Relaxed structures: P2/c ScTaO4(010) on R3m InGaZnO4(11-20)

4 cells of ScTaO4(010) on 2 of InGaZnO4(11-20), with [100] along [2-201]; the film is strained by +2.8% and −2.5% in the plane and +0.5% along its normal. The learned potential PET-MAD placed the film on the substrate, for up to three pairs of terminations. DFT then relaxed up to 6 Å on each side of the interface, with the rest of the substrate held and the rest of the film rigid, and the same atoms of each slab alone.

The interface (22 Ga, 22 In, 216 O, 32 Sc, 32 Ta and 22 Zn atoms), relaxed in r2SCAN+rVV10:
346
Lattice="-3.822 8.5737 0 -11.4659 0 0 0 0 53.76" pbc="T T F"
O -13.31 4.18 6.912
O -7.577 4.18 6.912
O -13.363 7.833 6.942
O -7.63 7.833 6.942
O -11.153 2.14 7.022
O -5.42 2.14 7.022
O -9.683 5.733 7.055
O -3.95 5.733 7.055
In -9.531 3.436 7.17
In -3.798 3.436 7.17
Ga -13.57 6.018 7.183
Ga -7.837 6.018 7.183
Zn -11.1 0.28 7.281
Zn -5.367 0.28 7.281
O -8.553 2 8.582
O -2.82 2 8.582
In -12.398 3.05 8.583
In -6.665 3.05 8.583
O -10.439 8.067 8.55
O -4.706 8.067 8.55
Zn -12.371 8.566 8.564
Zn -6.638 8.566 8.564
O -12.428 6.097 8.727
Ga -10.542 6.088 8.664
O -6.695 6.097 8.727
Ga -4.809 6.088 8.664
O -10.586 4.138 8.896
O -4.853 4.138 8.896
O -11.488 1.94 10.312
O -5.755 1.94 10.312
In -9.554 2.963 10.339
In -3.821 2.963 10.339
O -7.678 4.095 10.306
O -1.945 4.095 10.306
Ga -13.383 6.053 10.344
Ga -7.65 6.053 10.344
O -9.55 6.177 10.321
O -3.817 6.177 10.321
O -13.33 8.072 10.276
O -7.597 8.072 10.276
Zn -15.267 8.552 10.333
Zn -9.534 8.552 10.333
Zn -8.599 0.006 11.969
Zn -2.866 0.006 11.969
O -8.599 1.974 11.969
O -2.866 1.974 11.969
In -12.421 3.033 11.969
In -6.688 3.033 11.969
O -10.51 4.107 11.969
O -4.777 4.107 11.969
O -12.421 6.074 11.969
Ga -10.51 6.055 11.969
O -6.688 6.074 11.969
Ga -4.777 6.055 11.969
O -10.51 8.024 11.969
O -4.777 8.024 11.969
Zn -11.466 0.006 13.624
Zn -5.733 0.006 13.624
O -11.466 1.974 13.624
O -5.733 1.974 13.624
In -9.555 3.033 13.624
In -3.822 3.033 13.624
O -7.644 4.107 13.624
O -1.911 4.107 13.624
Ga -13.377 6.055 13.624
O -9.555 6.074 13.624
Ga -7.644 6.055 13.624
O -3.822 6.074 13.624
O -13.377 8.024 13.624
O -7.644 8.024 13.624
Zn -8.599 0.006 15.279
Zn -2.866 0.006 15.279
O -8.599 1.974 15.279
O -2.866 1.974 15.279
In -12.421 3.033 15.279
In -6.688 3.033 15.279
O -10.51 4.107 15.279
O -4.777 4.107 15.279
O -12.421 6.074 15.279
Ga -10.51 6.055 15.279
O -6.688 6.074 15.279
Ga -4.777 6.055 15.279
O -10.51 8.024 15.279
O -4.777 8.024 15.279
Zn -11.466 0.006 16.934
Zn -5.733 0.006 16.934
O -11.466 1.974 16.934
O -5.733 1.974 16.934
In -9.555 3.033 16.934
In -3.822 3.033 16.934
O -7.644 4.107 16.934
O -1.911 4.107 16.934
Ga -13.377 6.055 16.934
O -9.555 6.074 16.934
Ga -7.644 6.055 16.934
O -3.822 6.074 16.934
O -13.377 8.024 16.934
O -7.644 8.024 16.934
Zn -8.599 0.006 18.589
Zn -2.866 0.006 18.589
O -8.599 1.974 18.589
O -2.866 1.974 18.589
In -12.421 3.033 18.589
In -6.688 3.033 18.589
O -10.51 4.107 18.589
O -4.777 4.107 18.589
O -12.421 6.074 18.589
Ga -10.51 6.055 18.589
O -6.688 6.074 18.589
Ga -4.777 6.055 18.589
O -10.51 8.024 18.589
O -4.777 8.024 18.589
Zn -5.67 0.062 20.13
O -9.463 6.168 20.123
Ga -7.583 6.036 20.204
Ga -13.379 6.082 20.227
O -3.791 6.081 20.205
Zn -15.276 8.564 20.246
O -11.489 1.942 20.258
O -5.736 1.999 20.295
In -9.529 2.948 20.254
In -3.811 3.032 20.261
O -7.652 4.074 20.286
O -1.905 4.107 20.283
O -13.357 8.108 20.289
O -7.583 8.089 20.291
O -10.536 4.124 21.654
Ga -10.518 6.143 21.655
O -6.515 6.056 21.725
O -12.341 6.196 21.763
O -10.572 8.162 21.788
Zn -2.699 0.101 21.914
O -4.873 4.061 21.854
Ga -4.584 5.994 21.942
O -2.822 2.106 22.032
In -12.349 3.064 21.978
O -4.68 7.94 21.974
Zn -8.685 0.126 22.07
In -6.704 3.053 22.076
O -8.617 2.14 22.168
Zn -5.419 0.203 22.948
O -9.5 5.94 23.107
Ga -7.703 6.158 23.139
O -3.253 5.463 23.212
O -7.604 7.944 23.404
Ga -12.942 6.042 23.54
Zn -11.513 0.116 23.568
In -3.794 3.363 23.562
In -9.622 3.796 23.562
O -11.71 1.976 23.689
O -5.405 1.954 23.73
O -13.51 7.908 23.676
O -7.44 4.413 23.794
O -12.109 4.423 23.851
O -11.917 6.758 25.279
O -4.442 7.866 25.312
O -9.83 2.833 25.386
O -2.727 3.391 25.371
O -5.132 4.758 25.357
O -3.248 0.76 25.524
O -7.369 1.241 25.482
Sc -12.067 3.072 25.453
O -9.176 5.496 25.557
Sc -5.299 1.059 25.765
Sc -7.127 5.112 25.839
Sc -13.869 7.483 25.768
Ta -10.559 6.246 26.518
Ta -5.786 8.526 26.53
Ta -8.601 2.007 26.586
Ta -3.9 4.223 26.655
O -9.476 7.927 26.849
O -9.719 0.422 26.948
O -0.839 1.561 26.912
O -11.652 4.619 26.921
O -2.788 5.819 26.882
O -6.843 6.842 26.863
O -4.965 2.534 27.033
O -7.534 3.632 27.027
O -11.859 6.866 28.126
O -3.228 0.423 28.202
O -7.331 1.48 28.234
O -9.922 2.572 28.206
O -2.577 3.638 28.183
O -5.205 4.744 28.181
O -9.28 5.783 28.21
O -4.456 7.93 28.16
Ta -11.052 0.996 28.547
Ta -12.902 5.229 28.52
Ta -8.172 7.389 28.503
Ta -6.255 3.074 28.623
Sc -2.902 2.023 29.447
Sc -9.594 4.178 29.444
Sc -4.815 6.358 29.444
Sc -11.518 8.435 29.449
O -9.791 0.167 29.714
O -0.825 1.765 29.74
O -11.687 4.465 29.735
O -2.709 6.045 29.686
O -6.926 6.59 29.692
O -9.403 8.203 29.693
O -4.977 2.328 29.779
O -7.508 3.893 29.768
O -3.198 0.686 31.087
O -7.392 1.238 31.089
O -9.886 2.829 31.087
O -2.614 3.382 31.089
O -5.109 4.972 31.087
O -9.303 5.525 31.089
O -11.797 7.116 31.087
O -4.525 7.668 31.089
Sc -5.295 0.961 31.372
Sc -11.984 3.104 31.372
Sc -7.207 5.247 31.372
Sc -13.895 7.391 31.372
Ta -8.64 2.034 32.275
Ta -3.862 4.178 32.275
Ta -10.551 6.321 32.275
Ta -5.773 8.465 32.275
O -9.732 0.416 32.643
O -0.855 1.51 32.645
O -4.955 2.559 32.643
O -7.543 3.653 32.645
O -11.643 4.703 32.643
O -2.766 5.796 32.645
O -6.866 6.846 32.643
O -9.454 7.94 32.645
O -3.246 0.437 33.875
O -7.344 1.487 33.876
O -9.935 2.58 33.875
O -2.567 3.63 33.876
O -5.157 4.724 33.875
O -9.255 5.774 33.876
O -11.846 6.867 33.875
O -4.478 7.917 33.876
Ta -11.029 0.963 34.244
Ta -6.251 3.107 34.244
Ta -12.94 5.25 34.244
Ta -8.162 7.393 34.244
Sc -2.908 2.034 35.148
Sc -9.597 4.178 35.148
Sc -4.819 6.321 35.148
Sc -11.508 8.464 35.148
O -9.781 0.166 35.43
O -0.809 1.757 35.433
O -5.004 2.309 35.43
O -7.498 3.901 35.433
O -11.692 4.452 35.43
O -2.72 6.044 35.433
O -6.915 6.596 35.43
O -9.409 8.188 35.433
O -3.198 0.686 36.794
O -7.392 1.238 36.796
O -9.886 2.829 36.794
O -2.614 3.382 36.796
O -5.109 4.972 36.794
O -9.303 5.525 36.796
O -11.797 7.116 36.794
O -4.525 7.668 36.796
Sc -5.295 0.961 37.079
Sc -11.984 3.104 37.079
Sc -7.207 5.247 37.079
Sc -13.895 7.391 37.079
Ta -8.64 2.034 37.982
Ta -3.862 4.178 37.982
Ta -10.551 6.321 37.982
Ta -5.773 8.465 37.982
O -9.732 0.416 38.35
O -0.855 1.51 38.352
O -4.955 2.559 38.35
O -7.543 3.653 38.352
O -11.643 4.703 38.35
O -2.766 5.796 38.352
O -6.866 6.846 38.35
O -9.454 7.94 38.352
O -3.246 0.437 39.582
O -7.344 1.487 39.583
O -9.935 2.58 39.582
O -2.567 3.63 39.583
O -5.157 4.724 39.582
O -9.255 5.774 39.583
O -11.846 6.867 39.582
O -4.478 7.917 39.583
Ta -11.029 0.963 39.951
Ta -6.251 3.107 39.951
Ta -12.94 5.25 39.951
Ta -8.162 7.393 39.951
Sc -2.908 2.034 40.854
Sc -9.597 4.178 40.854
Sc -4.819 6.321 40.854
Sc -11.508 8.464 40.854
O -9.781 0.166 41.137
O -0.809 1.757 41.139
O -5.004 2.309 41.137
O -7.498 3.901 41.139
O -11.692 4.452 41.137
O -2.72 6.044 41.139
O -6.915 6.596 41.137
O -9.409 8.188 41.139
O -3.209 0.681 42.482
O -7.384 1.243 42.483
O -9.897 2.824 42.482
O -2.606 3.387 42.483
O -5.12 4.968 42.482
O -9.295 5.53 42.483
O -11.808 7.111 42.482
O -4.517 7.673 42.483
Sc -5.295 0.959 42.803
Sc -11.984 3.102 42.803
Sc -7.206 5.246 42.803
Sc -13.895 7.389 42.803
Ta -8.641 2.032 43.643
Ta -3.864 4.175 43.643
Ta -10.552 6.319 43.643
Ta -5.775 8.462 43.643
O -9.709 0.424 44.056
O -0.889 1.502 44.059
O -4.932 2.567 44.056
O -7.577 3.646 44.059
O -11.62 4.71 44.056
O -2.8 5.789 44.059
O -6.842 6.854 44.056
O -9.489 7.933 44.059
O -3.304 0.453 45.255
O -7.3 1.473 45.257
O -9.992 2.596 45.255
O -2.522 3.616 45.257
O -5.215 4.739 45.255
O -9.211 5.76 45.257
O -11.903 6.883 45.255
O -4.433 7.903 45.257
Ta -11.034 0.964 45.742
Ta -6.256 3.107 45.742
Ta -12.945 5.251 45.742
Ta -8.167 7.394 45.742
Sc -2.913 2.033 46.332
Sc -9.601 4.176 46.332
Sc -4.824 6.32 46.332
Sc -11.512 8.463 46.332
O -9.655 0.338 46.835
O -0.945 1.587 46.838
O -4.878 2.482 46.835
O -7.633 3.73 46.838
O -11.566 4.625 46.835
O -2.856 5.874 46.838
O -6.789 6.769 46.835
O -9.544 8.017 46.838

The strained slab of P2/c ScTaO4(010) alone (128 O, 32 Sc and 32 Ta atoms), relaxed in r2SCAN+rVV10:
192
Lattice="-3.822 8.5737 0 -11.4659 0 0 0 0 34.56" pbc="T T F"
O -3.288 0.56 6.556
O -7.23 1.452 6.556
O -9.976 2.704 6.556
O -2.453 3.595 6.556
O -5.199 4.847 6.556
O -9.141 5.739 6.556
O -11.887 6.99 6.556
O -4.364 7.882 6.556
Sc -5.259 1.006 7.044
Sc -11.948 3.149 7.044
Sc -7.17 5.293 7.044
Sc -13.859 7.436 7.044
Ta -8.604 2.078 7.652
Ta -3.826 4.221 7.652
Ta -10.514 6.365 7.652
Ta -5.737 8.508 7.652
O -9.647 0.439 8.132
O -0.871 1.573 8.133
O -4.87 2.582 8.132
O -7.56 3.716 8.133
O -11.558 4.726 8.132
O -2.782 5.86 8.133
O -6.781 6.869 8.132
O -9.471 8.003 8.133
O -3.236 0.473 9.338
O -7.282 1.538 9.338
O -9.924 2.617 9.338
O -2.504 3.681 9.338
O -5.147 4.76 9.338
O -9.193 5.825 9.338
O -11.835 6.904 9.338
O -4.415 7.968 9.338
Ta -10.991 1.005 9.745
Ta -6.214 3.148 9.745
Ta -12.902 5.292 9.745
Ta -8.125 7.435 9.745
Sc -2.87 2.077 10.592
Sc -9.558 4.22 10.592
Sc -4.781 6.364 10.592
Sc -11.469 8.507 10.592
O -9.737 0.213 10.907
O -12.245 1.798 10.907
O -4.96 2.357 10.907
O -7.468 3.941 10.907
O -11.648 4.5 10.907
O -14.156 6.084 10.907
O -6.871 6.643 10.907
O -9.379 8.228 10.907
O -3.161 0.729 12.254
O -7.355 1.282 12.256
O -9.849 2.873 12.254
O -2.577 3.425 12.256
O -5.072 5.016 12.254
O -9.266 5.569 12.256
O -11.76 7.159 12.254
O -4.488 7.712 12.256
Sc -5.259 1.004 12.539
Sc -11.947 3.147 12.539
Sc -7.17 5.291 12.539
Sc -13.858 7.434 12.539
Ta -8.603 2.078 13.441
Ta -3.825 4.221 13.441
Ta -10.514 6.365 13.441
Ta -5.736 8.508 13.441
O -9.696 0.46 13.81
O -0.818 1.553 13.811
O -4.918 2.603 13.81
O -7.507 3.697 13.811
O -11.607 4.746 13.81
O -2.729 5.84 13.811
O -6.829 6.89 13.81
O -9.418 7.984 13.811
O -3.209 0.481 15.042
O -7.307 1.531 15.042
O -9.898 2.624 15.042
O -2.53 3.674 15.042
O -5.12 4.767 15.042
O -9.218 5.817 15.042
O -11.809 6.911 15.042
O -4.441 7.961 15.042
Ta -10.992 1.007 15.411
Ta -6.214 3.15 15.411
Ta -12.903 5.294 15.411
Ta -8.125 7.437 15.411
Sc -2.871 2.078 16.314
Sc -9.56 4.221 16.314
Sc -4.782 6.364 16.314
Sc -11.471 8.508 16.314
O -9.744 0.209 16.597
O -12.238 1.801 16.599
O -4.967 2.353 16.597
O -7.461 3.944 16.599
O -11.655 4.496 16.597
O -14.149 6.088 16.599
O -6.878 6.639 16.597
O -9.372 8.231 16.599
O -3.161 0.729 17.961
O -7.355 1.282 17.962
O -9.849 2.873 17.961
O -2.577 3.425 17.962
O -5.072 5.016 17.961
O -9.266 5.569 17.962
O -11.76 7.159 17.961
O -4.488 7.712 17.962
Sc -5.259 1.004 18.246
Sc -11.947 3.147 18.246
Sc -7.17 5.291 18.246
Sc -13.858 7.434 18.246
Ta -8.603 2.078 19.148
Ta -3.825 4.221 19.148
Ta -10.514 6.365 19.148
Ta -5.736 8.508 19.148
O -9.696 0.46 19.517
O -0.818 1.553 19.518
O -4.918 2.603 19.517
O -7.507 3.697 19.518
O -11.607 4.746 19.517
O -2.729 5.84 19.518
O -6.829 6.89 19.517
O -9.418 7.984 19.518
O -3.209 0.481 20.748
O -7.307 1.531 20.749
O -9.898 2.624 20.748
O -2.53 3.674 20.749
O -5.12 4.767 20.748
O -9.218 5.817 20.749
O -11.809 6.911 20.748
O -4.441 7.961 20.749
Ta -10.992 1.007 21.118
Ta -6.214 3.15 21.118
Ta -12.903 5.294 21.118
Ta -8.125 7.437 21.118
Sc -2.871 2.078 22.021
Sc -9.56 4.221 22.021
Sc -4.782 6.364 22.021
Sc -11.471 8.508 22.021
O -9.744 0.209 22.303
O -12.238 1.801 22.306
O -4.967 2.353 22.303
O -7.461 3.944 22.306
O -11.655 4.496 22.303
O -14.149 6.088 22.306
O -6.878 6.639 22.303
O -9.372 8.231 22.306
O -3.172 0.725 23.648
O -7.347 1.287 23.649
O -9.86 2.868 23.648
O -2.569 3.43 23.649
O -5.083 5.011 23.648
O -9.258 5.574 23.649
O -11.771 7.155 23.648
O -4.48 7.717 23.649
Sc -5.258 1.002 23.97
Sc -11.947 3.146 23.97
Sc -7.169 5.289 23.97
Sc -13.858 7.433 23.97
Ta -8.604 2.075 24.809
Ta -3.827 4.219 24.809
Ta -10.515 6.362 24.809
Ta -5.738 8.505 24.809
O -9.672 0.467 25.223
O -0.852 1.546 25.225
O -4.895 2.611 25.223
O -7.541 3.69 25.225
O -11.583 4.754 25.223
O -2.763 5.833 25.225
O -6.806 6.897 25.223
O -9.452 7.976 25.225
O -3.267 0.496 26.422
O -7.263 1.516 26.423
O -9.955 2.64 26.422
O -2.485 3.66 26.423
O -5.178 4.783 26.422
O -9.174 5.803 26.423
O -11.866 6.927 26.422
O -4.396 7.947 26.423
Ta -10.997 1.008 26.908
Ta -6.22 3.151 26.908
Ta -12.908 5.295 26.908
Ta -8.13 7.438 26.908
Sc -2.876 2.077 27.498
Sc -9.564 4.22 27.498
Sc -4.787 6.364 27.498
Sc -11.475 8.507 27.498
O -9.618 0.382 28.002
O -0.908 1.63 28.004
O -4.841 2.525 28.002
O -7.596 3.774 28.004
O -11.529 4.669 28.002
O -2.819 5.917 28.004
O -6.752 6.812 28.002
O -9.508 8.061 28.004
